Relaxed structures from a DFT study of the reaction N-H* + SiH2(NHtBu)2 → N-SiH(NHtBu)2* + H2 (first ligand exchange) on β-Si3N4(0001) with 6.0 NH2 and 6.0 NH per nm²

They can include metastable forms, forms that only their symmetry keeps from distorting, and reference structures, such as a clean host or a free molecule. Many lattices were held, and may come from another functional. Learned potentials proposed many of the starting structures, and made any amorphous part.

A slab (8 C, 65 H, 71 N and 46 Si atoms), relaxed in r2SCAN+rVV10 with the first 60 atoms held:
190
Lattice="13.1581 0 0 -6.5791 11.3953 0 0 0 27.5" pbc="T T F"
H 10.907 0.976 6
H 6.859 1.361 6
H 1.971 1.461 6
H 4.328 4.775 6
H 0.28 5.159 6
H 8.55 5.26 6
H -2.251 8.573 6
H 6.859 8.958 6
H 1.971 9.058 6
H 4.546 1.866 6.36
H -0.657 2.727 6.36
H 9.268 3.005 6.359
H -2.033 5.664 6.36
H 5.922 6.525 6.36
H 2.69 6.803 6.359
H 4.546 9.463 6.36
H -0.657 10.323 6.36
H -3.89 10.602 6.359
N 8.772 0 7.197
Si 10.487 0.212 7.197
Si 7.731 1.378 7.197
Si 1.52 2.207 7.197
N -0.203 2.392 7.197
N 4.609 2.426 7.197
N 8.752 2.779 7.197
N 2.193 3.798 7.197
Si 3.908 4.011 7.197
Si 1.152 5.177 7.197
Si 8.099 6.006 7.197
N -1.97 6.225 7.197
N 6.376 6.19 7.197
N 2.173 6.577 7.197
N -4.386 7.597 7.197
Si -2.672 7.809 7.197
Si 7.731 8.975 7.197
Si 1.52 9.804 7.197
N -0.203 9.989 7.197
N 4.609 10.023 7.197
N -4.406 10.375 7.197
N 4.386 0 8.649
N 10.985 1.02 8.649
N 1.97 1.372 8.649
N 6.782 1.406 8.649
Si 5.059 1.591 8.649
Si -1.152 2.42 8.649
Si 9.251 3.586 8.649
N -2.193 3.798 8.649
N 4.406 4.818 8.649
N 0.203 5.205 8.649
N 8.549 5.171 8.649
Si -1.52 5.39 8.649
Si 5.427 6.218 8.649
Si 2.672 7.384 8.649
N 4.386 7.597 8.649
N -2.173 8.617 8.649
N 1.97 8.969 8.649
N 6.782 9.003 8.649
Si 5.059 9.188 8.649
Si -1.152 10.017 8.649
Si -3.908 11.183 8.649
Si 10.492 0.2 10.101
Si 7.739 1.385 10.099
Si 1.504 2.208 10.102
N -0.221 2.393 10.096
N 4.613 2.412 10.092
N 8.761 2.79 10.095
N 2.191 3.8 10.132
Si 3.913 3.997 10.099
Si 1.159 5.191 10.102
Si 8.087 6.012 10.098
N -1.961 6.212 10.095
N 6.361 6.19 10.093
N 2.182 6.592 10.098
N -4.385 7.601 10.128
Si -2.664 7.799 10.102
Si 7.738 8.989 10.101
Si 1.506 9.801 10.108
N -0.218 9.986 10.094
N 4.617 10.008 10.096
N -4.402 10.392 10.094
N 2.194 11.391 10.124
N 6.793 1.417 11.545
Si 9.245 3.609 11.547
N 4.382 0 11.64
N 10.988 1.001 11.555
N 1.95 1.378 11.557
Si 5.077 1.584 11.551
Si -1.165 2.404 11.559
N 4.413 4.798 11.552
N 0.218 5.225 11.559
N 8.541 5.186 11.55
Si -1.503 5.388 11.557
Si 5.417 6.204 11.552
Si 2.667 7.402 11.56
N 4.387 7.594 11.649
N -2.169 8.6 11.555
N 1.947 8.971 11.574
N 6.795 9.014 11.556
Si 5.076 9.181 11.555
Si -1.165 10.007 11.554
Si -3.914 11.201 11.555
N -2.193 3.799 11.654
N -0.155 2.427 12.94
N 4.57 2.445 12.935
N 8.712 2.749 12.924
N 6.425 6.22 12.932
N -2.017 6.256 12.937
N -0.167 10.029 12.934
N 4.563 10.048 12.932
N -4.408 10.326 12.938
Si 10.467 0.218 13.02
Si 7.709 1.366 13.015
Si 1.54 2.21 13.021
Si 3.907 4.014 13.012
Si 1.148 5.16 13.021
Si 8.118 6.014 13.011
N 2.193 6.52 12.953
Si -2.679 7.831 13.021
Si 7.723 8.963 13.019
Si 1.527 9.823 13.036
N 8.766 0.015 13.137
N 2.2 3.8 13.183
N -4.384 7.6 13.181
H 4.166 1.812 13.626
H -0.484 3.118 13.617
H -2.403 5.62 13.633
H 2.988 6.402 13.588
H 6.09 6.906 13.61
H -3.648 10.278 13.619
H -0.521 10.694 13.621
H 9.323 2.93 13.71
H 4.21 9.427 13.659
H 1.877 7.986 14.335
N 6.757 1.269 14.437
N 2.102 1.381 14.428
N 4.367 4.923 14.404
N 0.133 5.091 14.419
N 8.647 5.176 14.44
N -2.252 8.731 14.427
N 6.721 8.888 14.426
N 11 0.909 14.51
H 11.968 1.215 14.493
H 5.35 5.143 14.502
N 1.975 8.993 14.489
H 1.792 0.429 14.565
H -0.503 5.868 14.551
H -1.279 8.947 14.599
H 6.077 9.651 14.593
H 6.084 1.979 14.68
H 8.165 4.313 14.658
H 10.438 1.647 14.914
H 7.219 0.829 15.227
H 2.041 1.919 15.283
H 3.97 4.596 15.274
H 0.631 4.889 15.277
H 8.668 5.775 15.257
H -2.717 8.446 15.278
H 7.211 8.636 15.275
H 4.028 7.585 15.62
H 3.014 11.201 15.872
Si 1.508 9.415 16.097
H 2.416 5.742 16.188
H 0.031 9.528 16.276
N 2.179 10.968 16.408
H 8.467 2.224 16.462
C 4.197 7.77 16.683
H 4.39 8.84 16.821
H 10.117 1.864 17.026
H 5.096 7.221 16.981
C 2.683 5.856 17.241
N 1.832 8.138 17.205
H 6.508 0.759 17.347
C 9.057 1.827 17.295
H 3.536 5.206 17.468
C 3.008 7.325 17.532
C 8.639 0.391 17.627
H 1.009 7.821 17.704
H 1.837 5.523 17.853
C 7.191 0.389 18.117
H 8.912 2.479 18.162
H 0.29 10.777 18.394
H 4 11.193 18.399
C 2.964 11.258 18.746
H 7.095 1.026 19.001
C 3.361 7.466 19.017
H 2.639 10.261 19.047
H 3.698 8.479 19.242
H 4.158 6.77 19.296
H 9.514 0.517 19.624
H 2.489 7.248 19.643
